Relaxed structures: Rb2NaP

In Rb2NaP, a fraction x of the Rb atoms was replaced by Cs. Every composition used one cell of 8 atoms with 4 of these sites, and the atoms and the lattice relaxed.

Rb2NaP (P63/mmc), relaxed in ωB97X (VASP):
{"group": "P6_3/mmc", "cell": {"a": 5.297, "c": 11.028}, "sites": [["Na", "2b", 0, 0, 0.25], ["P", "2c", "1/3", "2/3", 0.25], ["Rb", "4f", "1/3", "2/3", 0.5882]]}

Rb2NaP (P63/mmc), relaxed in AM05 (SIESTA):
{"group": "P6_3/mmc", "cell": {"a": 5.311, "c": 11.117}, "sites": [["Na", "2b", 0, 0, 0.25], ["P", "2c", "1/3", "2/3", 0.25], ["Rb", "4f", "1/3", "2/3", 0.5888]]}

CsRb3Na2P2 (P3m1), relaxed in PBEsol (our DFT code):
{"group": "P3m1", "cell": {"a": 5.25, "c": 11.401}, "sites": [["Cs", "1b", "1/3", "2/3", 0.5917], ["Na", "1a", 0, 0, 0.2424], ["Na", "1a", 0, 0, 0.762], ["P", "1b", "1/3", "2/3", 0.2435], ["P", "1c", "2/3", "1/3", 0.76], ["Rb", "1b", "1/3", "2/3", 0.9144], ["Rb", "1c", "2/3", "1/3", 0.0859], ["Rb", "1c", "2/3", "1/3", 0.4001]]}

CsRb3Na2P2 (P3m1), relaxed in HSE06 (our DFT code):
{"group": "P3m1", "cell": {"a": 5.27, "c": 11.919}, "sites": [["Cs", "1b", "1/3", "2/3", 0.5972], ["Na", "1a", 0, 0, 0.2395], ["Na", "1a", 0, 0, 0.766], ["P", "1b", "1/3", "2/3", 0.2408], ["P", "1c", "2/3", "1/3", 0.7652], ["Rb", "1b", "1/3", "2/3", 0.9133], ["Rb", "1c", "2/3", "1/3", 0.0867], ["Rb", "1c", "2/3", "1/3", 0.3913]]}

CsRbNaP (P63mc), relaxed in PBEsol (our DFT code):
{"group": "P6_3mc", "cell": {"a": 5.236, "c": 11.845}, "sites": [["Cs", "2b", "1/3", "2/3", 0.5895], ["Na", "2a", 0, 0, 0.2544], ["P", "2b", "1/3", "2/3", 0.2538], ["Rb", "2b", "1/3", "2/3", 0.9023]]}

CsRbNaP (P63mc), relaxed in LDA (VASP):
{"group": "P6_3mc", "cell": {"a": 5.17, "c": 11.305}, "sites": [["Cs", "2b", "1/3", "2/3", 0.5863], ["Na", "2a", 0, 0, 0.254], ["P", "2b", "1/3", "2/3", 0.2525], ["Rb", "2b", "1/3", "2/3", 0.9072]]}

CsRbNaP (P63mc), relaxed in vdW-DF3-opt2 (Quantum ESPRESSO):
{"group": "P6_3mc", "cell": {"a": 5.266, "c": 11.729}, "sites": [["Cs", "2b", "1/3", "2/3", 0.5875], ["Na", "2a", 0, 0, 0.2542], ["P", "2b", "1/3", "2/3", 0.2532], ["Rb", "2b", "1/3", "2/3", 0.9051]]}

CsRbNaP (P63mc), relaxed in rSCAN (GPAW):
{"group": "P6_3mc", "cell": {"a": 5.284, "c": 12.137}, "sites": [["Cs", "2b", "1/3", "2/3", 0.5894], ["Na", "2a", 0, 0, 0.2547], ["P", "2b", "1/3", "2/3", 0.2555], ["Rb", "2b", "1/3", "2/3", 0.9004]]}

CsRbNaP (P63mc), relaxed in HSE06 (our DFT code):
{"group": "P6_3mc", "cell": {"a": 5.232, "c": 12.798}, "sites": [["Cs", "2b", "1/3", "2/3", 0.5955], ["Na", "2a", 0, 0, 0.2554], ["P", "2b", "1/3", "2/3", 0.2559], ["Rb", "2b", "1/3", "2/3", 0.8932]]}

CsRbNaP (P63mc), relaxed in AM05 (SIESTA):
{"group": "P6_3mc", "cell": {"a": 5.264, "c": 12.109}, "sites": [["Cs", "2b", "1/3", "2/3", 0.5911], ["Na", "2a", 0, 0, 0.2552], ["P", "2b", "1/3", "2/3", 0.254], ["Rb", "2b", "1/3", "2/3", 0.8996]]}

Cs3RbNa2P2 (P3m1), relaxed in PBEsol (our DFT code):
{"group": "P3m1", "cell": {"a": 5.221, "c": 12.301}, "sites": [["Cs", "1a", 0, 0, 0.1011], ["Cs", "1c", "2/3", "1/3", 0.5869], ["Cs", "1c", "2/3", "1/3", 0.8992], ["Na", "1b", "1/3", "2/3", 0.2619], ["Na", "1b", "1/3", "2/3", 0.7423], ["P", "1a", 0, 0, 0.7426], ["P", "1c", "2/3", "1/3", 0.2608], ["Rb", "1a", 0, 0, 0.4051]]}

Cs3RbNa2P2 (P3m1), relaxed in HSE06 (our DFT code) (doubtful: it relaxed to a cell whose proportions differ from the given one's by over 8%):
{"group": "P3m1", "cell": {"a": 5.194, "c": 13.838}, "sites": [["Cs", "1a", 0, 0, 0.1181], ["Cs", "1c", "2/3", "1/3", 0.5919], ["Cs", "1c", "2/3", "1/3", 0.8826], ["Na", "1b", "1/3", "2/3", 0.2682], ["Na", "1b", "1/3", "2/3", 0.7368], ["P", "1a", 0, 0, 0.7371], ["P", "1c", "2/3", "1/3", 0.2678], ["Rb", "1a", 0, 0, 0.3975]]}

Cs2NaP (P63/mmc), relaxed in PBEsol (our DFT code):
{"group": "P6_3/mmc", "cell": {"a": 5.197, "c": 12.86}, "sites": [["Cs", "4f", "1/3", "2/3", 0.5988], ["Na", "2b", 0, 0, 0.25], ["P", "2c", "1/3", "2/3", 0.25]]}

Cs2NaP (P63/mmc), relaxed in vdW-DF3-opt2 (Quantum ESPRESSO):
{"group": "P6_3/mmc", "cell": {"a": 5.249, "c": 12.5}, "sites": [["Cs", "4f", "1/3", "2/3", 0.5946], ["Na", "2b", 0, 0, 0.25], ["P", "2c", "1/3", "2/3", 0.25]]}

Cs2NaP (P63/mmc), relaxed in rSCAN (GPAW):
{"group": "P6_3/mmc", "cell": {"a": 5.255, "c": 13.305}, "sites": [["Cs", "4f", "1/3", "2/3", 0.5999], ["Na", "2b", 0, 0, 0.25], ["P", "2c", "1/3", "2/3", 0.25]]}

Cs2NaP (P63/mmc), relaxed in AM05 (SIESTA):
{"group": "P6_3/mmc", "cell": {"a": 5.17, "c": 13.871}, "sites": [["Cs", "4f", "1/3", "2/3", 0.6062], ["Na", "2b", 0, 0, 0.25], ["P", "2c", "1/3", "2/3", 0.25]]}
